Relaxed point defects in Ru4TeSe7 (P21)

Each is one defect in a periodic cell, named by the atoms that it adds and removes. Nearby atoms may have rearranged, and its site needn't be the most stable one. Unless it was free, the lattice is the bulk crystal's, which may come from another functional.

Se in place of one Ru atom (Ru31Se57Te8, charge +3, atomic moments summing to 0.9 μB), loosely relaxed in r2SCAN+rVV10:
96
Lattice="0.0814 0 -12.0316 -12.0328 0 0.0397 0.0407 12.03 -6.0158" pbc="T T T"
Se -8.161 11.302 -17.262
Se -2.185 11.283 -17.242
Ru -2.962 9.028 -16.512
Ru 0.108 11.975 -16.514
Se -11.13 9.722 -15.781
Se -5.223 9.753 -15.795
Se -0.671 6.697 -14.278
Se -2.123 9.573 -14.308
Se -8.189 9.743 -14.257
Se -6.608 6.743 -14.25
Ru -11.93 8.964 -13.552
Ru -8.859 6.029 -13.537
Ru -2.947 6.002 -13.496
Ru -5.931 9.03 -13.515
Se -2.947 12.018 -13.512
Se -9.623 2.281 -12.818
Se -3.661 2.304 -12.82
Te -11.18 5.262 -12.76
Se -5.218 5.3 -12.791
Se -9.614 8.283 -12.818
Se -3.678 8.288 -12.794
Te -11.183 11.265 -12.769
Se -5.372 11.255 -12.71
Te -0.665 2.266 -11.275
Te -0.666 8.253 -11.261
Se -6.661 2.299 -11.243
Se -8.199 5.292 -11.232
Se -2.235 5.289 -11.216
Se -6.666 8.296 -11.233
Se -8.222 11.312 -11.221
Se -2.178 11.22 -11.015
Ru -5.94 0.011 -10.506
Ru -8.919 2.998 -10.523
Ru -3.002 3.027 -10.484
Ru -5.945 6.029 -10.51
Ru 0.067 5.96 -10.477
Ru -8.924 9.018 -10.527
Ru -3.013 9.037 -10.501
Ru 0.055 11.976 -10.482
Se -3.747 0.809 -9.964
Se -9.639 0.711 -9.804
Se -5.277 3.762 -9.785
Se -9.659 6.731 -9.789
Se -3.691 6.738 -9.773
Se -5.277 9.748 -9.767
Se -11.175 3.721 -9.748
Se -11.18 9.723 -9.748
Se -0.572 0.763 -8.342
Se -0.722 6.722 -8.265
Se -6.649 0.753 -8.231
Se -8.238 3.744 -8.236
Se -2.242 3.737 -8.226
Se -6.654 6.756 -8.235
Se -8.227 9.748 -8.238
Se -2.259 9.72 -8.2
Ru 0.049 8.979 -7.576
Ru -8.903 0.016 -7.525
Ru -11.969 2.968 -7.533
Ru -5.978 3.029 -7.505
Ru -8.905 6.034 -7.525
Ru -2.991 6.019 -7.496
Ru -5.968 9.031 -7.502
Ru -2.989 12.024 -7.485
Se -9.661 2.286 -6.798
Se -5.271 5.329 -6.778
Se -9.666 8.294 -6.806
Se -3.722 8.29 -6.785
Te -11.228 11.278 -6.77
Se -5.261 11.31 -6.78
Se -3.79 2.46 -6.718
Te -11.226 5.277 -6.748
Te -0.709 8.259 -5.258
Se -6.711 2.3 -5.206
Te -0.717 2.266 -5.246
Se -8.242 5.295 -5.215
Se -2.28 5.291 -5.19
Se -6.697 8.301 -5.223
Ru -5.99 0.01 -4.478
Ru -8.965 3.001 -4.502
Ru -3.051 3.038 -4.472
Ru -5.988 6.029 -4.491
Ru 0.028 5.965 -4.464
Ru -8.956 9.016 -4.514
Se -9.701 0.721 -3.767
Se -5.313 3.759 -3.755
Se -9.698 6.728 -3.774
Se -3.732 6.738 -3.767
Se -3.744 0.746 -3.747
Se -11.222 3.72 -3.73
Se -6.693 0.74 -2.203
Se -0.762 0.718 -2.244
Se -8.261 3.735 -2.217
Se -2.28 3.735 -2.206
Ru -8.945 0.016 -1.508
Ru -12.016 2.966 -1.52
Ru -6.001 3.015 -1.488

Se in place of one Ru atom (Ru31Se57Te8, charge +5, atomic moments summing to 0.9 μB), loosely relaxed in r2SCAN+rVV10:
96
Lattice="0.0814 0 -12.0316 -12.0328 0 0.0397 0.0407 12.03 -6.0158" pbc="T T T"
Se -8.162 11.303 -17.267
Se -2.19 11.287 -17.254
Ru -2.964 9.044 -16.509
Ru 0.091 11.975 -16.511
Se -11.129 9.727 -15.79
Se -5.235 9.755 -15.806
Se -0.662 6.696 -14.276
Se -2.113 9.538 -14.319
Se -8.193 9.74 -14.26
Se -6.61 6.742 -14.249
Ru -11.935 8.982 -13.555
Ru -8.857 6.033 -13.54
Ru -2.943 6.01 -13.495
Ru -5.917 9.038 -13.517
Se -2.95 12.021 -13.509
Se -9.624 2.283 -12.821
Se -3.669 2.305 -12.828
Te -11.173 5.261 -12.76
Se -5.217 5.304 -12.788
Se -9.609 8.282 -12.815
Se -3.682 8.281 -12.785
Te -11.174 11.269 -12.756
Se -5.406 11.25 -12.702
Te -0.668 2.274 -11.278
Te -0.655 8.251 -11.263
Se -6.666 2.304 -11.248
Se -8.201 5.293 -11.233
Se -2.233 5.297 -11.218
Se -6.664 8.294 -11.231
Se -8.228 11.311 -11.216
Se -2.167 11.203 -10.993
Ru -5.933 0.017 -10.509
Ru -8.923 2.999 -10.524
Ru -3.007 3.028 -10.482
Ru -5.947 6.028 -10.508
Ru 0.069 5.96 -10.481
Ru -8.92 9.016 -10.524
Ru -3.007 9.032 -10.501
Ru 0.051 11.969 -10.476
Se -3.754 0.824 -9.98
Se -9.633 0.712 -9.809
Se -5.286 3.762 -9.785
Se -9.657 6.728 -9.79
Se -3.695 6.727 -9.77
Se -5.274 9.738 -9.764
Se -11.176 3.723 -9.749
Se -11.173 9.719 -9.745
Se -0.54 0.771 -8.353
Se -0.722 6.718 -8.269
Se -6.656 0.747 -8.245
Se -8.243 3.747 -8.238
Se -2.237 3.743 -8.233
Se -6.661 6.755 -8.236
Se -8.221 9.747 -8.236
Se -2.251 9.721 -8.189
Ru 0.048 2.961 -7.574
Ru 0.052 8.973 -7.576
Ru -8.903 0.015 -7.524
Ru -5.976 3.008 -7.509
Ru -8.907 6.031 -7.522
Ru -2.992 6.013 -7.493
Ru -5.961 9.026 -7.498
Ru -2.988 12.026 -7.484
Se -9.658 2.29 -6.795
Se -5.279 5.331 -6.782
Se -9.661 8.292 -6.807
Se -3.713 8.281 -6.786
Te -11.225 11.277 -6.774
Se -5.263 11.307 -6.789
Se -3.801 2.498 -6.705
Te -11.224 5.278 -6.746
Te -0.706 8.257 -5.259
Se -6.713 2.295 -5.199
Te -0.707 2.265 -5.235
Se -8.242 5.298 -5.212
Se -2.279 5.289 -5.182
Se -6.702 8.298 -5.224
Ru -5.978 0.006 -4.481
Ru -8.965 3 -4.501
Ru -3.051 3.021 -4.474
Ru -5.985 6.032 -4.493
Ru 0.025 5.962 -4.462
Ru -8.958 9.02 -4.517
Se -9.698 0.723 -3.763
Se -5.317 3.759 -3.756
Se -9.698 6.727 -3.777
Se -3.733 6.738 -3.77
Se -3.739 0.739 -3.736
Se -11.218 3.724 -3.728
Se -6.693 0.743 -2.202
Se -0.763 0.723 -2.237
Se -8.266 3.739 -2.217
Se -2.288 3.743 -2.203
Ru -8.943 0.016 -1.509
Ru -12.02 2.97 -1.524
Ru -6.005 3.02 -1.489

One interstitial Ru atom (Ru65Se112Te16, charge +5, atomic moments summing to 1 μB), relaxed in r2SCAN+rVV10:
193
Lattice="11.9514 0 11.992 0.0814 12.03 -12.0316 -0.0814 12.03 12.0316" pbc="T T T"
Ru 0.05 8.979 -7.565
Ru 3.12 12.054 -7.553
Ru 0.052 15 -7.573
Te 0.787 11.293 -6.789
Se 2.363 14.318 -6.84
Se 3.771 11.399 -5.242
Ru 2.999 9.075 -4.491
Ru 6.049 12.063 -4.51
Ru 3.065 15.043 -4.543
Se 2.306 12.777 -3.787
Se 0.808 15.754 -3.764
Se 1.995 6.894 -3.661
Se 0.719 9.781 -3.744
Se 3.766 15.777 -2.255
Se 3.75 9.817 -2.207
Se 5.337 12.794 -2.248
Ru 0.026 2.972 -1.556
Ru 3.078 6.101 -1.57
Ru 0.011 14.999 -1.551
Ru 6.029 9.083 -1.493
Ru 9.003 12.031 -1.507
Ru 3.077 12.071 -1.532
Ru 6.021 15.055 -1.527
Ru 3.084 18.063 -1.538
Ru 0.013 21.011 -1.548
Te 0.733 5.272 -0.763
Se 2.3 8.342 -0.776
Te 0.747 11.301 -0.759
Se 6.745 11.356 -0.777
Se 2.317 14.327 -0.821
Se 8.282 14.327 -0.804
Te 0.763 17.295 -0.761
Se 2.321 20.324 -0.819
Se 5.288 14.32 0.748
Se 3.743 5.291 0.769
Se 5.3 8.341 0.816
Se 3.746 11.327 0.782
Se 9.712 11.302 0.787
Se 3.753 17.326 0.758
Ru 3.027 3.006 1.459
Ru 6.02 6.019 1.482
Ru 3.023 9.025 1.486
Ru 8.947 9.042 1.514
Ru 6.008 12.044 1.493
Ru 12.014 11.993 1.517
Ru 3.026 15.034 1.466
Ru 8.946 15.057 1.501
Ru 6.003 18.058 1.492
Ru 3.026 21.051 1.48
Ru -0.007 5.977 1.555
Ru -0.012 18.002 1.565
Se 2.287 0.719 2.206
Se 0.768 3.717 2.242
Se 2.287 6.74 2.215
Se 8.268 6.749 2.229
Se 6.7 9.777 2.238
Se 2.28 12.748 2.209
Se 8.268 12.76 2.217
Se 0.763 15.747 2.248
Se 6.685 15.763 2.185
Se 2.285 18.76 2.198
Se 0.759 21.769 2.247
Se 0.758 9.739 2.255
Se 11.216 12.745 3.724
Se 3.731 15.729 3.719
Se 5.294 18.796 3.743
Se 3.715 21.802 3.749
Se 3.726 3.739 3.758
Se 5.306 6.751 3.769
Se 3.722 9.743 3.775
Se 9.694 9.734 3.778
Se 5.298 12.737 3.756
Se 9.713 15.748 3.758
Ru 5.979 3.024 4.49
Ru 3.048 6.03 4.466
Ru 8.957 6.011 4.51
Ru 5.984 9.027 4.495
Ru 3.041 12.036 4.474
Ru 8.962 12.02 4.508
Ru -0.02 14.99 4.468
Ru 5.987 15.011 4.47
Ru 8.982 18.044 4.498
Ru 3.077 18.051 4.473
Ru 5.977 21.077 4.472
Se 6.79 17.228 5.075
Te 0.725 5.268 5.244
Se 6.692 5.299 5.223
Se 2.276 8.288 5.198
Se 8.231 8.3 5.219
Se 6.699 11.294 5.226
Se 2.269 14.278 5.177
Se 8.255 14.295 5.204
Se 2.253 20.324 5.17
Se 8.24 20.34 5.213
Te 0.713 11.278 5.251
Te 0.721 17.293 5.251
Se 3.908 17.04 6.566
Te 11.191 8.279 6.732
Te 11.246 14.292 6.741
Se 5.181 20.637 6.693
Se 5.255 2.313 6.777
Se 3.708 5.3 6.78
Se 9.628 5.278 6.792
Se 5.245 8.299 6.777
Se 3.704 11.284 6.779
Se 9.664 11.295 6.796
Se 5.247 14.21 6.752
Se 9.723 17.304 6.792
Ru 6.256 17.724 7.347
Ru 8.901 3.027 7.521
Ru 5.961 6.027 7.505
Ru 11.928 5.977 7.532
Ru 2.979 9.011 7.488
Ru 8.889 9.036 7.525
Ru 5.963 12.003 7.501
Ru 11.967 11.998 7.532
Ru 2.996 14.983 7.463
Ru 8.912 15.039 7.509
Ru 11.978 17.997 7.53
Ru 8.879 21.063 7.531
Ru 4.204 18.884 7.996
Se 8.226 0.745 8.238
Se 6.644 3.753 8.234
Se 2.251 6.731 8.227
Se 8.203 6.746 8.242
Se 6.633 9.737 8.241
Se 2.235 12.712 8.227
Se 8.23 12.726 8.233
Se 6.691 15.601 8.25
Se 0.717 9.73 8.269
Se 0.729 15.736 8.251
Se 8.298 18.753 8.273
Se 6.677 21.856 8.279
Se 11.174 12.748 9.748
Se 9.653 3.725 9.787
Se 11.125 6.738 9.767
Se 5.255 6.754 9.781
Se 3.677 9.747 9.781
Se 9.634 9.739 9.799
Se 5.259 12.746 9.783
Se 9.668 15.747 9.794
Se 3.687 15.757 9.769
Se 11.204 18.759 9.754
Se 9.663 21.772 9.796
Se 5.275 18.866 10.074
Ru 8.909 6.015 10.532
Ru 5.933 9.03 10.512
Ru 11.944 8.994 10.454
Ru 3.004 12.05 10.493
Ru 8.916 12.023 10.527
Ru 5.952 15.05 10.512
Ru 8.936 18.027 10.545
Se 6.643 5.303 11.236
Se 8.184 8.304 11.24
Se 6.654 11.31 11.242
Se 2.239 14.309 11.207
Se 8.212 14.303 11.241
Te 0.674 11.284 11.266
Se 6.745 17.248 11.299
Se 8.214 20.351 11.254
Te 11.192 2.261 12.758
Se 9.621 5.284 12.818
Se 5.206 8.309 12.79
Te 11.183 8.279 12.777
Se 3.666 11.313 12.795
Se 9.621 11.303 12.822
Se 5.213 14.318 12.8
Te 11.19 14.29 12.767
Se 9.644 17.312 12.839
Te 11.194 20.305 12.77
Ru 8.858 9.041 13.545
Ru 5.922 12.042 13.523
Ru 8.865 15.054 13.544
Ru 11.929 11.989 13.552
Se 8.187 6.75 14.244
Se 6.607 9.77 14.229
Se 8.18 12.762 14.255
Se 6.609 15.77 14.26
Se 11.159 6.729 15.753
Se 9.615 9.748 15.807
Se 11.14 12.741 15.767
Se 5.216 12.779 15.794
Se 9.618 15.751 15.81
Se 11.144 18.753 15.767
Ru 11.913 8.98 16.459
Ru 8.878 12.028 16.542
Se 6.618 11.343 17.244
Se 8.156 14.325 17.247
Te 11.149 8.278 18.784
Se 9.581 11.298 18.836
Te 11.143 14.284 18.777
Ru 11.886 11.981 19.565
Se 11.102 12.746 21.782
